Relaxed structures: Ga3Ru on amorphous HfO2

The learned potential PET-MAD made the oxide and the electrode by melting and quenching. DFT then relaxed the atoms toward forces of 0.1 eV/Å.

A periodic stack of oxide and electrode (Ga52Hf42O84Ru17), relaxed in r2SCAN:
195
Lattice="10.5 0 0 0 10.5 0 0 0 26.8015" pbc="T T T"
O 8.962 3.008 0.112
Hf 3.952 5.566 0.051
Hf 5.603 0.097 0.327
Hf 2.352 0.156 0.424
O 1.35 2.032 0.885
O 6.854 9.064 0.933
Hf 6.895 6.887 0.974
O 0.13 7.601 1.168
O 5.613 5.475 1.498
O 4.073 9.753 1.492
O 9.007 0.641 1.616
O 3.378 4.199 1.598
O 0.607 4.532 1.574
O 3.324 6.802 1.693
Hf 10.22 9.475 1.992
O 1.72 9.643 2.067
O 6.076 0.913 2.212
O 8.461 6.261 2.26
Hf 1.914 3.132 2.526
Hf 10.44 6.096 2.565
O 6.401 7.54 2.929
Hf 3.179 8.471 2.898
Hf 4.346 5.289 3.049
Hf 6.864 9.509 3.026
O 8.768 8.644 3.106
O 2.892 1.514 3.389
Hf 9.066 1.708 3.432
O 1.25 7.358 3.608
Hf 4.883 1.493 3.725
O 0.299 2.802 3.713
O 5.205 3.533 3.749
O 10.434 0.038 3.762
O 2.58 4.5 4.054
O 7.953 3.171 4.202
O 4.088 7.02 4.179
O 5.159 9.978 4.225
O 7.817 0.396 4.302
Hf 7.995 6.904 4.269
O 9.57 5.46 4.369
O 2.44 9.406 4.695
Hf 1.399 0.778 5.065
O 6.415 5.818 5.077
O 7.257 8.679 5.157
Hf 1.249 7.949 5.535
O 9.691 7.861 5.49
O 9.833 1.58 5.586
O 5.668 1.68 5.623
Hf 6.351 3.709 5.552
Hf 9.58 3.726 5.626
Hf 9.109 9.848 5.593
O 2.381 2.232 5.991
Hf 2.508 4.197 6.018
Hf 4.622 6.692 6.065
Hf 6.031 10.035 6.176
O 2.585 6.603 6.333
O 0.601 9.836 6.338
O 4.532 4.601 6.406
O 0.659 4.488 6.517
O 7.945 3.982 6.676
O 5.096 8.431 6.764
O 7.86 10.243 7.134
Ga 3.855 0.04 8.683
Ga 10.169 1.806 8.9
Ga 8.23 10.269 9.147
Ga 0.796 10.044 9.156
Ga 9.758 4.106 9.346
Ga 5.229 6.358 10.031
Ga 7.676 6.468 10.012
Ga 5.991 9.533 9.97
Ga 3.703 8.344 10.158
Ga 4.902 1.778 10.26
Ga 9.609 8.443 10.28
Ga 7.941 2.035 10.393
Ga 1.494 7.35 10.651
Ga 1.593 4.629 10.773
Ga 2.487 0.669 10.859
Ru 9.854 5.997 10.879
Ga 4.163 4.28 11.183
Ga 0.236 2.241 11.43
Ga 8.414 4.114 11.848
Ru 4.577 10.224 12.008
Ru 6.173 2.799 12.055
Ga 5.694 7.832 12.245
Ga 9.701 10.373 12.382
Ga 6.981 0.473 12.483
Ru 0.174 8.238 12.684
Ga 6.104 5.171 12.922
Ga 8.573 6.808 12.928
Ga 2.602 8.959 12.912
Ru 1.502 0.822 13.057
Ga 0.925 5.954 13.114
Ru 8.897 1.976 13.299
Ga 2.17 3.249 13.298
Ga 4.063 1.505 13.602
Ru 8.019 9.176 13.914
Ga 3.769 6.14 14.043
Ga 9.746 4.153 14.191
Ga 5.592 9.574 14.202
Ru 4.444 3.845 14.312
Ga 6.749 2.827 14.536
Ru 6.594 6.945 14.612
Ru 2.016 7.583 14.952
Ga 0.271 2.006 15.116
Ga 10.342 9.029 15.062
Ru 1.602 4.693 15.151
Ru 9.815 6.538 15.16
Ga 8.552 0.46 15.444
Ga 2.067 10.097 15.52
Ru 2.633 1.965 15.693
Ga 7.751 5.095 15.773
Ga 4.23 8.08 15.827
Ru 8.486 2.773 16.395
Ga 8.247 7.938 16.367
Ga 4.359 0.52 16.476
Ru 3.766 5.675 16.616
Ru 6.259 9.432 16.644
Ga 4.703 3.262 16.758
Ga 10.155 4.573 16.841
Ru 0.052 0.322 17.043
Ga 1.288 6.45 17.027
Ga 5.972 6.678 17.104
Ga 6.605 1.368 17.191
Ga 2.329 3.804 17.556
Ga 1.064 8.817 17.823
Ga 8.492 10.027 18.016
Ga 0.287 2.413 18.097
Ga 7.107 3.678 18.209
Ga 3.281 7.178 18.48
Ga 5.184 8.782 18.726
Ga 6.712 5.894 19.296
O 5.684 1.479 19.757
Hf 4.515 3.082 19.801
O 8.532 10.337 20.01
O 0.401 5.199 20.381
O 7.97 6.704 20.542
O 5.911 8.968 20.494
O 3.216 4.576 20.595
Hf 1.442 3.534 20.661
O 5.501 6.337 20.737
O 3.094 1.987 20.758
Hf 10.366 0.042 20.869
Hf 6.736 0.28 20.863
O 0.115 2.008 21.186
O 1.803 9.93 21.253
O 5.526 3.81 21.514
Hf 9.576 6.01 21.521
O 10.173 8.405 21.64
Hf 6.632 7.645 21.894
O 8.879 4.184 22.141
Hf 4.247 5.482 22.074
Hf 3.346 0.505 22.231
O 7.595 1.584 22.165
O 5.297 0.45 22.423
Hf 1.605 8.232 22.441
O 2.521 6.45 22.496
Hf 7.084 3.426 22.687
O 1.251 3.649 22.721
O 7.382 9.467 22.675
O 9.953 0.283 22.837
O 8.224 7.044 23.148
O 5.2 7.112 23.245
O 3.308 9.103 23.183
Hf 10.113 2.404 23.286
O 0.141 6.312 23.255
Hf 9.231 8.916 23.625
O 3.702 4.409 23.693
O 2.904 1.513 23.791
Hf 6.778 0.602 24.034
Hf 1.693 5.172 24.073
O 0.775 8.748 24.134
O 5.787 2.47 24.179
O 7.285 4.719 24.227
O 8.27 2.304 24.375
O 10.163 4.13 24.584
Hf 9.002 5.9 24.772
Hf 4.245 8.19 24.814
Hf 3.897 2.771 24.976
O 8.405 10.214 24.966
O 0.23 1.808 25.245
O 5.489 9.813 25.154
O 2.81 6.658 25.33
O 9.341 7.802 25.398
O 2.355 3.969 25.776
Hf 7.137 3.55 25.871
O 0.459 5.851 25.899
Hf 0.852 7.889 26.043
O 2.66 9.092 26.019
O 5.157 4.015 26.184
Hf 9.186 1.001 26.315
O 6.946 1.389 26.303
O 5.267 7.09 26.29
O 3.938 1.289 26.528
Hf 0.394 3.627 26.483
O 7.869 5.526 26.48
O 0.227 9.988 26.785

A periodic stack of oxide and electrode (Ga52Hf42O84Ru17), relaxed in r2SCAN:
195
Lattice="10.5 0 0 0 10.5 0 0 0 26.1499" pbc="T T T"
O 0.665 0.48 -0.002
O 6.821 8.48 0.056
Hf 5.424 2.902 0.316
O 9.427 7.413 0.417
Hf 7.524 10.343 0.357
O 4.623 0.954 0.582
O 7.175 1.788 0.722
O 1.025 5.409 0.962
Hf 2.592 7.069 1.071
O 3.894 8.696 1.103
O 9.349 9.786 1.265
O 9.552 2.797 1.732
O 3.858 3.09 1.689
O 2.28 0.604 1.803
O 7.03 6.461 1.776
Hf 5.61 7.95 1.761
Hf 0.247 0.99 1.977
O 6.157 3.815 2.017
O 4.197 6.226 2.001
O 6.627 9.702 2.144
O 1.402 8.05 2.275
Hf 9.902 7.952 2.474
Hf 0.247 4.381 2.606
Hf 4.044 1.189 2.662
Hf 7.623 2.541 2.686
O 9.415 5.924 2.72
Hf 4.168 4.497 3.075
O 0.933 2.473 3.257
O 2.182 4.928 3.328
O 6.034 1.324 3.436
O 0.237 10.061 3.46
O 8.582 0.943 3.646
Hf 7.523 5.996 3.735
O 5.856 7.91 3.896
O 8.391 8.123 3.853
O 8.204 3.989 4.005
O 3.659 10.17 3.976
O 3.57 2.453 4.23
Hf 7.009 10.022 4.151
O 5.664 5.038 4.389
O 0.372 7.478 4.383
Hf 1.85 9.226 4.526
O 3.01 7.466 4.703
O 0.292 4.609 4.825
Hf 1.687 2.93 5.14
Hf 9.977 0.521 5.205
O 1.719 0.833 5.216
Hf 1.668 6.052 5.305
O 8.486 6.12 5.541
Hf 4.711 8.143 5.586
O 10.024 2.41 5.726
O 8.421 9.819 5.7
O 5.638 10.036 5.662
O 3.059 4.599 5.807
Hf 3.871 0.847 5.885
Hf 9.438 7.949 5.865
Hf 8.998 4.156 6.022
O 0.412 9.387 6.025
Hf 5.179 4.548 6.382
O 3.176 9.37 6.405
O 4.986 2.444 6.464
O 5.135 6.588 6.636
O 7.158 3.894 6.69
O 0.597 6.791 6.812
Ga 2.261 2.272 7.924
Ga 2.642 9.428 8.347
Ga 4.944 2.365 8.415
Ga 0.014 3.366 8.479
Ga 7.636 3.013 8.597
Ga 0.691 7.609 8.576
Ga 8.28 7.765 8.627
Ga 7.616 10.27 8.754
Ga 4.971 4.992 9.335
Ga 7.514 5.522 9.526
Ru 3.482 0.804 9.644
Ga 9.981 9.603 9.619
Ru 9.254 1.504 9.754
Ga 10.109 5.481 9.841
Ga 5.325 9.585 9.982
Ga 2.25 3.783 10.11
Ru 6.316 1.395 10.235
Ga 1.122 1.232 10.266
Ga 2.137 6.611 10.388
Ga 2.421 9.553 11.079
Ga 4.756 3.012 11.216
Ga 7.743 3.161 11.184
Ga 7.547 7.614 11.254
Ru 3.793 5.201 11.549
Ga 8.166 0.215 11.57
Ga 10.417 3.343 11.574
Ga 4.548 7.593 11.829
Ga 10.24 7.414 11.916
Ru 8.541 5.348 11.991
Ga 4.511 0.737 12.113
Ru 0.103 10.011 12.084
Ru 2.421 2.342 12.285
Ru 6.229 9.43 12.461
Ga 6.082 5.481 12.638
Ru 2.158 7.702 12.615
Ga 1.849 5.239 13.245
Ga 8.519 9.092 13.545
Ga 2.081 0.143 13.631
Ga 9.94 1.379 13.557
Ga 4.09 3.632 13.847
Ga 8.119 3.734 13.878
Ga 6.729 0.827 14.046
Ru 0.111 3.698 14.026
Ga 4.013 8.882 14.125
Ga 9.319 6.058 14.181
Ru 4.083 6.297 14.328
Ga 0.487 8.844 14.318
Ga 6.438 7.581 14.413
Ru 4.318 0.922 14.621
Ga 2.082 2.349 15.025
Ru 1.007 6.595 15.2
Ru 8.432 1.977 15.518
Ru 8.734 7.868 15.755
Ga 6.113 2.351 16.03
Ga 1.996 4.724 16.226
Ru 1.999 10.204 16.16
Ga 0.077 1.174 16.286
Ga 8.216 10.173 16.3
Ru 4.06 3.495 16.379
Ga 2.835 7.704 16.367
Ga 4.829 5.758 16.614
Ga 4.587 9.9 16.662
Ga 9.83 5.899 16.924
Ga 0.242 8.708 16.9
Ga 6.971 7.208 17.108
Ga 8.709 3.684 17.185
Ga 3.188 1.475 17.31
Ga 4.658 7.775 18.047
Ga 4.794 3.722 18.619
O 7.626 3.572 18.854
O 6.879 10.344 19.016
Hf 7.364 1.618 19.697
O 2.011 2.656 19.709
O 5.183 2.235 19.937
O 9.287 1.451 20.023
O 4.857 7.603 19.984
Hf 3.253 1.189 20.329
O 5.147 4.719 20.293
Hf 8.23 4.867 20.317
O 10.244 4.398 20.47
O 2.35 5.792 20.522
O 7.517 6.725 20.499
Hf 5.897 9.352 20.452
Hf 0.379 2.381 20.66
O 4.158 10.017 20.744
O 1.339 0.332 20.786
Hf 4.118 6.186 21.174
O 10.073 7.564 21.151
O 6.741 0.684 21.44
O 7.491 3.349 21.4
Hf 0.714 5.924 21.559
Hf 5.387 3.217 21.836
Hf 0.449 9.358 21.784
O 3.688 2.058 22.124
O 1.873 7.894 22.087
Hf 8.247 7.513 22.169
O 6.429 8.616 22.307
O 8.957 9.591 22.3
O 8.89 5.464 22.377
O 0.928 2.276 22.585
O 3.838 4.499 22.629
O 6.197 5.026 22.881
Hf 7.635 0.702 23.223
O 1.34 5.003 23.213
O 4.288 7.064 23.16
O 6.407 2.438 23.542
O 8.971 2.248 23.613
Hf 2.575 3.125 23.568
Hf 7.854 4.038 23.609
O 0.799 9.894 23.694
Hf 2.455 7.887 23.989
O 7.643 7.31 24.13
O 0.32 7.294 24.273
Hf 5.749 8.457 24.269
Hf 0.246 1.455 24.392
Hf 4.812 5.328 24.365
O 3.862 9.272 24.533
O 2.487 1.348 24.596
O 6.471 10.356 24.602
O 8.978 0.005 24.906
O 0.863 3.298 25.033
O 4.017 3.618 25.088
O 9.02 5.025 25.109
Hf 0.518 5.318 25.126
O 2.712 6.26 25.239
O 6.557 4.496 25.393
Hf 10.29 8.967 25.455
O 5.431 6.793 25.583
Hf 7.644 6.393 25.949
O 1.76 8.663 25.893
Hf 2.904 0.005 26.018

A periodic stack of oxide and electrode (Ga52Hf42O84Ru17), relaxed in r2SCAN:
195
Lattice="10.5 0 0 0 10.5 0 0 0 26.7071" pbc="T T T"
O 1.149 0.517 0.066
O 6.187 0.623 0.282
Hf 1.132 4.484 0.341
Hf 6.63 9.21 0.72
O 9.798 5.576 0.859
O 8.217 2.131 1.088
O 10.407 3.15 1.127
O 7.188 5.178 1.262
O 1.886 6.177 1.34
O 2.906 8.657 1.409
Hf 10.199 1.099 1.451
O 4.894 2.682 1.48
O 4.535 6.191 1.542
O 7.755 7.644 1.491
O 3.604 0.465 1.72
O 2.578 3.769 1.779
Hf 0.947 7.959 1.865
O 10.254 9.583 1.945
Hf 8.739 3.981 2.034
Hf 6.397 1.498 2.168
O 5.467 8.566 2.302
O 7.485 10.225 2.359
O 1.275 1.526 2.624
Hf 6.296 6.646 2.61
Hf 3.24 2.117 2.993
Hf 3.144 5.435 3
O 7.354 2.872 3.246
Hf 3.791 9.43 3.165
O 10.21 7.493 3.355
O 9.503 1.004 3.488
O 2.296 7.932 3.507
Hf 8.86 9.358 3.634
O 5.1 0.976 3.692
O 9.785 3.788 3.699
O 4.213 3.835 3.789
O 7.141 5.301 3.917
O 2.679 0.223 4.214
O 4.687 6.341 4.185
O 7.668 7.839 4.319
O 1.622 5.514 4.381
Hf 0.813 0.916 4.537
Hf 8.32 2.29 4.948
O 2.047 2.663 4.949
O 0.096 9.491 4.987
O 7.635 0.316 5.111
Hf 0.993 7.559 5.072
O 4.832 9.133 5.07
Hf 5.564 4.347 5.202
Hf 0.251 4.315 5.426
Hf 8.068 6.193 5.453
Hf 5.634 0.524 5.631
O 6.391 2.579 5.686
O 10.176 2.054 5.836
O 8.625 4.227 5.892
O 10.108 6.322 5.908
Hf 4.527 7.419 6.005
O 2.622 7.524 6.248
O 6.281 6.073 6.314
O 4.11 4.439 6.524
O 4.144 1.39 6.569
Hf 2.926 2.912 6.845
O 1.045 3.772 7.215
Ga 0.045 2.145 7.849
Ga 6.722 0.019 8.54
Ga 5.466 8.297 8.49
Ga 7.621 3.557 9.037
Ga 2.324 1.097 9.083
Ru 8.672 1.377 9.198
Ga 3.936 3.327 9.767
Ga 4.739 6.129 9.871
Ga 7.669 6.165 10.206
Ga 4.549 10.301 10.187
Ga 10.463 0.075 10.296
Ga 2.227 5.747 10.304
Ga 1.388 8.193 10.465
Ga 8.235 9.453 10.514
Ga 6.629 1.774 10.695
Ru 6.161 8.123 10.847
Ru 6.117 4.247 10.894
Ga 10.017 6.482 10.992
Ga 9.488 2.567 11.066
Ru 2.228 10.374 11.239
Ga 3.753 8.096 11.684
Ru 4.491 1.789 11.904
Ga 1.957 2.241 12.017
Ru 10.1 8.925 12.341
Ga 3.96 4.133 12.415
Ga 6.23 10.318 12.38
Ga 1.249 4.778 12.476
Ga 5.732 6.23 12.513
Ga 8.103 4.324 12.623
Ga 8.685 0.616 12.817
Ga 7.876 7.822 12.794
Ga 1.416 7.63 13.161
Ru 10.253 2.888 13.32
Ga 3.725 10.248 13.27
Ga 0.825 0.315 13.386
Ru 9.773 6.088 13.516
Ru 3.319 6.216 13.49
Ru 5.457 8.412 13.757
Ru 5.984 4.194 14.042
Ga 4.324 2.192 14.324
Ga 7.712 2.389 14.676
Ga 9.826 8.302 14.867
Ga 7.764 5.821 14.974
Ga 7.21 9.618 15.043
Ru 9.514 0.261 15.106
Ga 1.494 2.562 15.14
Ga 1.521 5.681 15.13
Ga 5.054 6.222 15.233
Ga 3.26 8.163 15.188
Ga 9.79 4.1 15.411
Ga 4.495 10.227 15.934
Ga 5.272 3.377 16.37
Ru 3.325 1.846 16.549
Ru 10.035 6.323 16.533
Ga 1.307 0.275 16.565
Ru 6.623 0.927 16.717
Ru 5.806 8.114 16.771
Ru 7.659 3.911 16.92
Ga 1.173 8.307 16.919
Ga 8.975 1.703 16.995
Ga 8.226 7.897 17.052
Ga 6.412 5.9 17.625
Ga 1.609 5.968 18.02
Ga 3.74 7.532 18.023
Ga 2.828 3.651 18.131
Ga 9.341 4.894 18.339
Ga 4.433 1.011 18.587
Ga 6.62 2.438 18.638
Ga 6.058 9.654 18.64
O 4.107 4.145 19.969
O 1.156 6.546 20.119
O 3.854 7.567 20.086
O 9.554 4.606 20.249
O 1.439 2.849 20.341
O 6.58 6.142 20.326
O 1.021 10.089 20.343
O 7.151 2.547 20.637
O 6.231 9.306 20.621
Hf 4.899 2.53 20.912
Hf 1.042 4.701 20.935
O 9.143 8.345 20.857
Hf 0.617 8.238 21.018
Hf 7.679 4.588 21.069
Hf 4.439 5.849 21.072
Hf 1.242 1.225 21.374
Hf 7.36 7.796 21.401
Hf 4.227 9.188 21.361
O 3.478 0.97 21.599
O 5.692 4.407 22.031
O 9.848 1.322 22.052
O 2.807 5.14 22.178
O 2.335 8.79 22.204
O 5.136 7.431 22.27
Hf 7.905 1.604 22.363
O 8.246 6.013 22.369
O 5.736 1.76 22.702
O 0.394 4.403 22.791
O 0.327 7.309 22.906
O 7.98 3.457 22.953
O 1.912 2.091 23.331
O 7.335 8.472 23.284
O 4.77 9.759 23.317
Hf 3.996 1.139 23.669
Hf 9.704 5.77 23.844
Hf 2.222 4.205 24.012
O 7.733 0.538 24.072
Hf 6.301 4.288 24.058
Hf 1.629 8.401 24.138
O 4.167 3.382 24.165
O 10.495 9.861 24.215
Hf 5.423 7.972 24.292
O 3.354 7.364 24.531
O 2.478 10.264 24.567
O 5.641 5.997 24.66
Hf 8.646 9.165 24.696
Hf 0.789 1.207 24.903
O 8.145 5.06 25.027
O 0.8 5.255 25.118
O 9.494 7.347 25.206
O 9.607 2.004 25.427
O 6.23 3.044 25.66
O 7.047 8.053 25.74
O 4.005 1.259 25.75
O 1.904 2.939 25.755
Hf 7.687 1.541 25.876
O 3.204 5.011 26.019
O 1.642 8.192 26.227
O 4.667 8.722 26.244
Hf 4.165 3.149 26.388
O 8.475 10.138 26.449
Hf 8.206 6.362 26.608
Hf 3.371 6.993 26.636
Hf 3.027 10.128 26.66

A periodic stack of oxide and electrode (Ga52Hf42O84Ru17), relaxed in r2SCAN:
195
Lattice="10.5 0 0 0 10.5 0 0 0 26.9735" pbc="T T T"
Hf 5.66 4.543 0.075
O 8.811 8.64 0.054
O 4.52 0.419 0.173
Hf 3.078 1.989 0.248
Hf 3.37 7.121 0.423
O 1.143 1.441 0.571
Hf 7.293 7.334 0.646
O 7.095 0.052 1.002
O 8.791 3.012 1.009
O 5.364 7.961 1.044
O 9.22 6.386 1.149
O 1.656 6.344 1.278
O 4.184 5.612 1.544
O 0.526 9.561 1.511
O 3.074 8.759 1.629
O 6.888 5.5 1.657
O 2.861 3.193 1.82
O 5.572 3.206 1.777
Hf 4.938 9.82 1.839
Hf 7.272 1.941 1.915
Hf 9.044 9.676 1.943
Hf 9.006 4.713 2.23
O 3.269 0.67 2.469
O 7.669 8.26 2.478
O 0.317 3.902 2.729
Hf 2.39 5.003 2.736
O 8.645 0.851 2.963
Hf 1.868 9.81 3.048
O 5.824 0.977 3.159
Hf 5.465 5.147 3.231
O 7.723 3.489 3.313
Hf 4.174 2.474 3.393
O 9.741 9.084 3.801
O 4.814 9.151 3.801
O 0.881 0.806 4.033
O 8.918 5.809 3.958
O 3.679 5.963 4.173
Hf 0.686 2.751 4.346
O 2.63 3.473 4.415
O 1.162 5.747 4.407
Hf 8.06 7.667 4.369
O 6.154 6.788 4.545
O 5.538 3.655 4.615
O 2.204 8.675 4.785
Hf 9.097 0.287 5.008
Hf 5.726 0.039 5.102
O 9.357 2.33 5.07
O 7.497 9.465 5.068
O 4.069 1.251 5.17
Hf 4.362 7.681 5.174
Hf 7.478 3.215 5.307
O 7.154 1.318 5.818
Hf 9.962 5.508 5.771
Hf 2.442 5.111 5.9
O 9.424 7.484 5.932
O 0.686 3.883 6.068
Hf 0.755 8.426 6.215
O 8.284 4.607 6.379
O 5.072 9.127 6.43
O 10.261 10.086 6.414
Ga 3.294 1.307 6.843
O 3.564 6.638 6.753
O 1.026 6.404 6.914
Ga 2.947 3.367 8.341
Ga 5.402 9.73 8.359
Ga 2.55 7.116 8.477
Ga 1.824 9.599 8.78
Ru 3.637 0.849 9.078
Ga 7.633 8.787 9.23
Ga 5.554 2.362 9.409
Ga 2.218 5.242 10.13
Ga 10.376 6.22 10.249
Ga 5.858 7.001 10.224
Ga 3.83 8.687 10.186
Ga 4.783 4.719 10.413
Ga 7.531 1.972 10.757
Ga 2.484 2.248 10.877
Ga 10.484 8.783 10.857
Ga 0.353 3.722 10.971
Ru 8.358 7.36 11.159
Ga 4.6 0.483 11.283
Ru 1.994 10.176 11.331
Ga 8.364 4.848 11.408
Ga 0.112 1.106 11.592
Ga 7.088 9.376 11.88
Ru 9.029 2.719 12.519
Ga 4.865 3.076 12.484
Ru 2.726 4.353 12.471
Ga 3.942 6.379 12.612
Ru 4.633 8.795 12.694
Ru 6.371 1.031 12.819
Ga 6.473 6.726 12.829
Ga 2.169 8.281 12.877
Ga 9.259 6.616 13.398
Ga 8.81 0.312 13.492
Ru 10.358 8.874 13.453
Ga 0.59 3.658 13.648
Ga 3.36 0.2 13.744
Ga 7.151 3.601 13.88
Ga 1.347 6.098 14.048
Ru 0.981 1.176 14.093
Ru 5.063 4.844 14.445
Ga 2.924 3.075 14.629
Ga 6.145 9.748 14.55
Ga 4.899 7.441 14.927
Ga 5.361 1.96 14.959
Ga 9.108 2.319 15.083
Ru 9.385 4.848 15.07
Ga 8.679 8.365 15.227
Ga 7.131 5.825 15.489
Ga 1.518 9.648 15.483
Ru 9.707 10.487 16.007
Ru 3.11 1.05 16.134
Ru 0.459 7.387 16.071
Ru 0.762 2.658 16.338
Ru 6.99 3.287 16.591
Ga 7.406 0.749 16.674
Ga 2.733 7.524 16.75
Ga 0.729 5.061 16.752
Ru 6.89 8.831 16.808
Ga 4.541 9.763 16.889
Ga 4.938 4.738 17.07
Ga 2.819 3.453 17.314
Ga 8.859 6.691 17.367
Ga 5.009 2.064 17.479
Ga 5.075 7.179 17.574
Ga 9.219 2.409 17.685
Ga 1.281 0.833 17.926
Ga 0.034 8.981 17.875
Ga 7.764 4.74 18.402
Ga 6.772 9.012 19.119
O 8.872 1.553 19.445
O 10.418 8.781 19.951
Hf 10.231 0.228 20.301
O 7.739 4.259 20.405
O 5.732 2.227 20.898
Hf 7.717 2.339 20.932
O 1.352 5.879 20.904
O 3.432 7.977 20.895
O 6.096 9.389 20.861
O 2.97 4.036 21.072
O 5.495 5.813 21.181
Hf 3.577 6.048 21.335
Hf 10.412 7.209 21.31
O 3.242 0.726 21.447
O 8.333 7.574 21.352
O 8.535 0.127 21.521
Hf 4.218 9.522 21.741
O 9.853 2.706 21.797
Hf 4.074 2.558 21.895
Hf 0.915 4.062 21.882
Hf 7.385 5.712 21.86
O 0.593 0.435 22.092
O 9.595 5.448 22.188
Hf 7.385 9.031 22.464
O 0.688 7.922 22.889
O 7.488 1.957 22.98
O 2.136 2.721 23.053
Hf 9.434 1.173 23.264
O 3.459 6.361 23.338
O 6.831 7.159 23.279
O 5.492 9.256 23.381
O 2.946 9.371 23.42
Hf 2.112 0.759 23.482
O 4.648 3.805 23.464
O 7.482 4.549 23.516
O 4.317 1.251 23.719
O 1.003 4.798 23.714
O 8.414 9.956 24.02
Hf 9.427 4.879 24.272
Hf 2.095 7.655 24.251
Hf 6.206 2.761 24.352
O 0.388 0.56 24.603
O 9.495 2.752 24.671
Hf 2.934 4.383 24.805
Hf 5.555 7.134 24.804
O 9.579 6.691 24.97
Hf 4.612 10.249 25.134
O 6.347 0.903 25.277
O 3.858 8.216 25.534
O 2.629 0.397 25.584
O 2.026 6.103 25.686
O 4.409 5.666 25.801
O 6.386 8.717 25.787
O 1.809 3.164 25.933
O 6.927 3.468 26.025
O 1.142 8.361 25.97
Hf 7.773 10.161 25.953
O 4.31 3.187 26.07
O 6.772 6.146 26.088
O 10.157 4.665 26.333
Hf 10.281 2.688 26.54
Hf 0.787 10.265 26.475
O 9.411 0.646 26.714
Hf 0.111 6.622 26.676
